Relaxed crystal structures

Ti32C16ON16 (R3m), no spin, relaxed in r2SCAN:
{"group": "R3m", "cell": {"a": 12.171, "c": 14.929}, "sites": [["O", "3a", 0, 0, 0.1235], ["C", "3a", 0, 0, 0.9825], ["C", "9b", 0.2507, 0.7493, -0.0004], ["C", "9b", 0.5008, 0.4992, 0.0011], ["C", "9b", 0.7499, 0.2501, 0.0001], ["C", "18c", 0.2507, 0.001, 0.0003], ["Ti", "3a", 0, 0, 0.2529], ["Ti", "9b", 0.2514, 0.7486, 0.2511], ["Ti", "9b", 0.4993, 0.5007, 0.2502], ["Ti", "9b", 0.7495, 0.2505, 0.2497], ["Ti", "18c", 0.2499, -0.0028, 0.2511], ["N", "3a", 0, 0, 0.5001], ["N", "9b", 0.2494, 0.7506, 0.4987], ["N", "9b", 0.5003, 0.4997, 0.4981], ["N", "9b", 0.764, 0.236, 0.5066], ["N", "18c", 0.2475, -0.0022, 0.5], ["Ti", "3a", 0, 0, 0.7479], ["Ti", "9b", 0.2479, 0.7521, 0.748], ["Ti", "9b", 0.501, 0.499, 0.7504], ["Ti", "9b", 0.7501, 0.2499, 0.7497], ["Ti", "18c", 0.2494, 0.0006, 0.7491]]}

Ti32C16N16S (Cm), no spin, relaxed in r2SCAN:
{"group": "Cm", "cell": {"a": 12.345, "b": 12.116, "c": 8.635, "beta": 89.52}, "sites": [["S", "2a", 0.0027, 0, -0.0101], ["Ti", "2a", -0.0063, 0, 0.2652], ["N", "2a", -0.0138, 0, 0.4898], ["Ti", "2a", 0.9667, 0, 0.7204], ["N", "2a", 0.2567, 0, 0.0032], ["Ti", "2a", 0.2544, 0, 0.2492], ["C", "2a", 0.2599, 0, 0.4953], ["Ti", "2a", 0.2771, 0, 0.7631], ["C", "2a", 0.5025, 0, 0.0014], ["Ti", "2a", 0.5015, 0, 0.2518], ["N", "2a", 0.5021, 0, 0.4992], ["Ti", "2a", 0.5066, 0, 0.7487], ["N", "2a", 0.7484, 0, 0.0002], ["Ti", "2a", 0.748, 0, 0.2521], ["C", "2a", 0.7455, 0, 0.4977], ["Ti", "2a", 0.7421, 0, 0.7468], ["Ti", "4b", 0.1366, 0.1384, 0.0076], ["N", "4b", 0.1253, 0.125, 0.2506], ["Ti", "4b", 0.1285, 0.1196, 0.4983], ["C", "4b", 0.1257, 0.1125, 0.7532], ["Ti", "4b", 0.3824, 0.1237, 0.006], ["C", "4b", 0.3772, 0.1247, 0.2513], ["Ti", "4b", 0.3753, 0.1231, 0.4958], ["N", "4b", 0.3817, 0.1271, 0.7517], ["Ti", "4b", 0.6229, 0.1228, 0.0004], ["N", "4b", 0.6248, 0.1254, 0.2509], ["Ti", "4b", 0.6241, 0.1268, 0.4999], ["C", "4b", 0.6247, 0.1281, 0.749], ["Ti", "4b", 0.8652, 0.1349, 0.0045], ["C", "4b", 0.8731, 0.1255, 0.2485], ["Ti", "4b", 0.8682, 0.1289, 0.4934], ["N", "4b", 0.8678, 0.1286, 0.747], ["N", "4b", 0.2514, 0.2499, 0.0005], ["Ti", "4b", 0.251, 0.2501, 0.2557], ["C", "4b", 0.2478, 0.2473, 0.4998], ["Ti", "4b", 0.2508, 0.251, 0.7434], ["C", "4b", 0.502, 0.2508, 0.0008], ["Ti", "4b", 0.4994, 0.2494, 0.2501], ["N", "4b", 0.5005, 0.251, 0.4993], ["Ti", "4b", 0.5006, 0.2484, 0.7504], ["C", "2a", 0.126, 0, 0.6976]]}

Ti32C16PN16 (Cm), no spin, relaxed in r2SCAN:
{"group": "Cm", "cell": {"a": 12.355, "b": 12.113, "c": 8.638, "beta": 89.46}, "sites": [["P", "2a", 0.0032, 0, -0.0114], ["Ti", "2a", -0.0059, 0, 0.2617], ["N", "2a", -0.0136, 0, 0.4894], ["Ti", "2a", 0.9659, 0, 0.7228], ["N", "2a", 0.2581, 0, 0.0034], ["Ti", "2a", 0.2555, 0, 0.2495], ["C", "2a", 0.2603, 0, 0.495], ["Ti", "2a", 0.2773, 0, 0.764], ["C", "2a", 0.5025, 0, 0.0013], ["Ti", "2a", 0.5017, 0, 0.2513], ["N", "2a", 0.502, 0, 0.4994], ["Ti", "2a", 0.5063, 0, 0.7491], ["N", "2a", 0.7473, 0, 0.0001], ["Ti", "2a", 0.7471, 0, 0.2526], ["C", "2a", 0.7454, 0, 0.4974], ["Ti", "2a", 0.7415, 0, 0.7456], ["Ti", "4b", 0.1352, 0.1371, 0.0096], ["N", "4b", 0.126, 0.1255, 0.2511], ["Ti", "4b", 0.1279, 0.1194, 0.4973], ["C", "4b", 0.1259, 0.1118, 0.7522], ["Ti", "4b", 0.3823, 0.1245, 0.0061], ["C", "4b", 0.3773, 0.1248, 0.2513], ["Ti", "4b", 0.3752, 0.1232, 0.4958], ["N", "4b", 0.3817, 0.1273, 0.752], ["Ti", "4b", 0.6233, 0.123, 0], ["N", "4b", 0.6247, 0.1256, 0.2508], ["Ti", "4b", 0.6241, 0.1269, 0.4999], ["C", "4b", 0.6246, 0.1285, 0.7489], ["Ti", "4b", 0.8659, 0.1322, 0.0048], ["C", "4b", 0.8728, 0.1256, 0.2487], ["Ti", "4b", 0.8685, 0.1283, 0.4926], ["N", "4b", 0.8671, 0.1286, 0.7462], ["N", "4b", 0.2514, 0.2497, 0], ["Ti", "4b", 0.2511, 0.2504, 0.2554], ["C", "4b", 0.2478, 0.2475, 0.4997], ["Ti", "4b", 0.2506, 0.251, 0.7441], ["C", "4b", 0.5021, 0.2506, 0.0008], ["Ti", "4b", 0.4994, 0.2486, 0.2505], ["N", "4b", 0.5005, 0.2511, 0.4995], ["Ti", "4b", 0.5003, 0.248, 0.7501], ["C", "2a", 0.1269, 0, 0.6944]]}
